Gd3SnS (Pm-3m)

This crystal was modelled from Gd3SnO (Pm-3m; itself a constructed crystal) by replacing O by S.

Method
VASP relaxed the cell in PBEsol, with PBE PAW potentials (S, Sn_d, Gd), a 520 eV cutoff, Gaussian smearing of 0.1 eV. That geometry also served for the hybrid HSE06 (VASP). A copy was also relaxed with the machine-learned potential MACE-MPA-0.

Computing times, on virtual CPUs of a shared Intel Xeon server
Method | k-points | One run
PBEsol (VASP) | 8×8×8 | 3 min on 8 CPUs
HSE06 (VASP) | 6×6×6 | 24 min on 16 CPUs
MACE-MPA-0 | n/a | under 1 s on 1 CPU
One run is the wall time to compute the 5-atom cell from scratch, at fixed geometry with those k-points, plus any analysis of its bands, orbitals and charges, which differs between methods. HSE06 (VASP) takes its exact exchange from every second k-point along each axis.

A machine-learned potential finds that this structure, once disturbed, distorts and gains at least 197 meV per atom. The formation energy's elemental references include the S8 molecule. PBEsol: Without U the 4f levels lie too near the Fermi level. HSE06: An open 4f shell can settle in one of several states. HSE06 tends to make a metal's bands too wide and its moments too large, so a GGA is often nearer to measurement. The density of states is a broadened average over interpolated bands, and can be 20% or more from the value at the Fermi level itself. The spins were started parallel, and another order may lie lower.

Structure
data_Gd3SnS
_symmetry_space_group_name_H-M 'Pm-3m'
_symmetry_Int_Tables_number 221
_cell_length_a 5.142
_cell_length_b 5.142
_cell_length_c 5.142
_cell_angle_alpha 90
_cell_angle_beta 90
_cell_angle_gamma 90
loop_
_atom_site_label
_atom_site_fract_x
_atom_site_fract_y
_atom_site_fract_z
S1 0.5 0.5 0.5
Sn1 0 0 0
Gd1 0 0.5 0.5

Properties
Property | PBEsol | HSE06 | MACE-MPA-0
Formation energy (eV/atom) | −1.026 | n/a | −1.015
Spin moment per atom (μB) | 4.19 | 4.54 | n/a
Volume per atom (Å³) | 27.20 | n/a | 28.58
Bulk modulus (GPa) | n/a | n/a | 58
Density of states at E_F (states/eV per atom) | 1.35 | 0.59 | n/a

It has no band gap in PBEsol, and the states at the Fermi level are mainly Gd f and Gd d. It has none in HSE06 either.

Stability
At 0 K, MACE-MPA-0 finds it unstable, with imaginary vibration in a supercell of 40 atoms (down to 53i cm⁻¹).